Relaxed structures from a DFT study of interstitial Ga in GaAs (F-43m)

They can include metastable forms, forms that only their symmetry keeps from distorting, and reference structures, such as a clean host or a free molecule. Many lattices were held, and may come from another functional. Learned potentials proposed many of the starting structures, and made any amorphous part.

A supercell with the defect (108 As and 109 Ga atoms, charge +1), relaxed in r2SCAN:
217
Lattice="0 0 -17.0037 17.0042 0 0 0 -17.0043 0" pbc="T T T"
Ga 5.701 -11.37 -16.993
Ga 14.138 -2.802 -16.995
As 1.417 -15.587 -15.587
As 7.089 -15.587 -15.587
As 12.75 -15.587 -15.588
As 4.256 -12.761 -15.588
As 9.919 -12.756 -15.587
As 15.582 -12.761 -15.586
As 1.417 -9.965 -15.586
As 7.093 -9.924 -15.588
As 12.745 -9.924 -15.586
Ga 1.419 -7.089 -15.584
As 4.296 -7.085 -15.586
As 9.919 -7.085 -15.587
As 15.542 -7.086 -15.586
As 1.418 -4.206 -15.586
As 7.093 -4.246 -15.586
As 12.746 -4.246 -15.588
As 4.256 -1.409 -15.586
As 9.919 -1.414 -15.588
As 15.582 -1.409 -15.588
Ga 2.836 -16.999 -14.168
Ga 8.509 -16.998 -14.169
Ga 14.164 -17 -14.167
Ga -0.001 -14.176 -14.168
Ga 5.675 -14.176 -14.166
Ga 11.33 -14.177 -14.169
Ga 2.852 -11.36 -14.152
Ga 14.136 -11.37 -14.178
Ga 8.507 -11.343 -14.166
Ga 5.692 -8.52 -14.152
Ga 11.331 -8.504 -14.168
Ga 8.507 -5.667 -14.168
Ga 14.146 -5.651 -14.152
Ga 5.702 -2.8 -14.179
Ga 11.332 -2.828 -14.167
Ga 16.988 -2.81 -14.152
Ga 16.897 -8.609 -14.062
Ga 2.94 -5.562 -14.064
As 4.253 -15.587 -12.751
As 9.919 -15.587 -12.75
As 15.586 -15.588 -12.751
As 7.087 -12.755 -12.752
As 9.919 -9.921 -12.751
As 9.92 -4.25 -12.752
As 12.752 -1.415 -12.752
As 1.416 -12.761 -12.747
As 12.739 -12.767 -12.747
As 15.506 -9.999 -12.673
As 4.255 -9.924 -12.748
As 1.417 -7.085 -12.707
As 7.093 -7.084 -12.748
As 12.745 -7.086 -12.748
As 4.33 -4.171 -12.674
As 15.584 -4.247 -12.749
As 1.418 -1.409 -12.748
As 7.099 -1.403 -12.747
Ga 5.671 -16.999 -11.333
Ga 17.002 -17 -11.329
Ga 2.838 -14.176 -11.329
Ga 8.504 -14.172 -11.333
Ga 14.168 -14.176 -11.333
Ga 0.01 -11.37 -11.302
Ga 5.675 -11.343 -11.329
Ga 11.331 -11.339 -11.333
Ga 2.852 -8.52 -11.312
Ga 8.507 -8.506 -11.329
Ga 14.136 -8.493 -11.302
Ga 5.701 -5.678 -11.303
Ga 11.332 -5.666 -11.329
Ga 16.987 -5.651 -11.311
Ga 2.825 -2.8 -11.302
Ga 8.508 -2.832 -11.333
Ga 14.165 -2.829 -11.331
Ga 11.336 0 -11.333
As 1.417 -15.587 -9.916
As 7.087 -15.586 -9.917
As 12.752 -15.588 -9.917
As 4.252 -12.755 -9.917
As 9.918 -12.755 -9.917
As 15.582 -12.767 -9.905
As 1.416 -9.924 -9.911
As 7.087 -9.921 -9.917
As 12.74 -9.925 -9.905
As 4.256 -7.084 -9.911
As 9.919 -7.085 -9.916
As 15.582 -7.086 -9.911
As 1.418 -4.246 -9.911
As 7.099 -4.246 -9.906
As 12.752 -4.25 -9.918
As 4.257 -1.404 -9.905
As 9.92 -1.415 -9.918
As 15.586 -1.416 -9.918
Ga 2.836 -16.998 -8.495
Ga 0.001 -14.178 -8.494
Ga 5.671 -14.172 -8.501
Ga 11.336 -14.171 -8.501
Ga 2.838 -11.343 -8.496
Ga 8.504 -11.339 -8.5
Ga 14.168 -11.339 -8.496
Ga -0.001 -8.504 -8.496
Ga 5.675 -8.506 -8.497
Ga 11.33 -8.503 -8.495
Ga 2.836 -5.667 -8.496
Ga 8.509 -5.668 -8.495
Ga 14.164 -5.665 -8.497
Ga 5.671 -2.832 -8.496
Ga 11.336 -2.832 -8.501
Ga 17.002 -2.828 -8.497
Ga 8.504 0.001 -8.501
Ga 14.168 0.001 -8.501
As 4.254 -15.587 -7.085
As 9.919 -15.587 -7.085
As 15.584 -15.587 -7.085
As 1.417 -12.756 -7.085
As 7.087 -12.755 -7.086
As 12.752 -12.755 -7.084
As 4.253 -9.921 -7.085
As 9.919 -9.922 -7.085
As 15.586 -9.921 -7.084
As 1.417 -7.085 -7.085
As 7.088 -7.085 -7.085
As 12.75 -7.085 -7.085
As 4.253 -4.25 -7.084
As 9.919 -4.248 -7.085
As 15.586 -4.25 -7.086
As 1.417 -1.414 -7.085
As 7.087 -1.415 -7.084
As 12.751 -1.415 -7.086
Ga 0 -16.998 -5.675
Ga 2.836 -14.177 -5.674
Ga 8.503 -14.171 -5.669
Ga 14.168 -14.171 -5.668
Ga 5.671 -11.339 -5.673
Ga 11.336 -11.339 -5.668
Ga 17.002 -11.343 -5.672
Ga 2.836 -8.504 -5.673
Ga 8.509 -8.504 -5.674
Ga 14.164 -8.505 -5.672
Ga -0.002 -5.667 -5.673
Ga 5.675 -5.666 -5.672
Ga 11.329 -5.668 -5.675
Ga 2.837 -2.828 -5.672
Ga 8.503 -2.832 -5.669
Ga 14.168 -2.832 -5.673
Ga 5.671 0 -5.669
Ga 11.336 0.001 -5.669
As 1.417 -15.587 -4.254
As 7.087 -15.588 -4.253
As 12.751 -15.586 -4.253
As 4.257 -12.767 -4.264
As 9.92 -12.755 -4.253
As 15.586 -12.755 -4.252
As 1.418 -9.924 -4.259
As 7.099 -9.925 -4.264
As 12.752 -9.92 -4.252
As 4.256 -7.086 -4.259
As 9.919 -7.085 -4.254
As 15.582 -7.084 -4.258
As 1.416 -4.246 -4.258
As 7.086 -4.25 -4.252
As 12.74 -4.245 -4.265
As 4.252 -1.416 -4.253
As 9.918 -1.415 -4.253
As 15.581 -1.404 -4.265
Ga 2.825 -11.37 -2.867
Ga 5.701 -8.494 -2.867
Ga 16.987 -8.52 -2.857
Ga 2.852 -5.652 -2.857
Ga 14.137 -5.678 -2.867
Ga 0.009 -2.802 -2.867
Ga 2.837 -17 -2.84
Ga 14.168 -16.999 -2.837
Ga 5.671 -14.176 -2.836
Ga 11.336 -14.171 -2.836
Ga 17.002 -14.175 -2.84
Ga 8.508 -11.339 -2.836
Ga 14.165 -11.342 -2.839
Ga 11.332 -8.505 -2.84
Ga 8.507 -5.666 -2.84
Ga 5.674 -2.829 -2.839
Ga 11.331 -2.832 -2.837
Ga 8.503 0.001 -2.836
As 4.33 -9.999 -1.497
As 1.418 -7.086 -1.462
As 15.509 -4.174 -1.495
As 4.253 -15.588 -1.419
As 9.919 -15.587 -1.42
As 15.586 -15.587 -1.419
As 1.418 -12.761 -1.422
As 7.099 -12.767 -1.422
As 12.752 -12.755 -1.419
As 9.919 -9.921 -1.418
As 15.583 -9.923 -1.421
As 7.092 -7.086 -1.422
As 12.746 -7.084 -1.422
As 4.255 -4.247 -1.421
As 9.918 -4.25 -1.419
As 1.416 -1.409 -1.422
As 7.087 -1.416 -1.419
As 12.74 -1.404 -1.423
Ga 2.94 -8.609 -0.106
Ga 16.9 -5.564 -0.104
Ga -0.002 -16.999 -0.002
Ga 5.675 -17 -0.003
Ga 11.33 -16.998 -0.001
Ga 2.836 -14.176 -0.001
Ga 8.51 -14.177 0
Ga 14.164 -14.175 -0.003
Ga 16.987 -11.361 -0.017
Ga 11.332 -11.343 -0.003
Ga 8.507 -8.504 -0.002
Ga 14.146 -8.52 -0.016
Ga 5.692 -5.651 -0.017
Ga 11.331 -5.667 -0.002
Ga 2.852 -2.81 -0.017
Ga 8.507 -2.828 -0.003
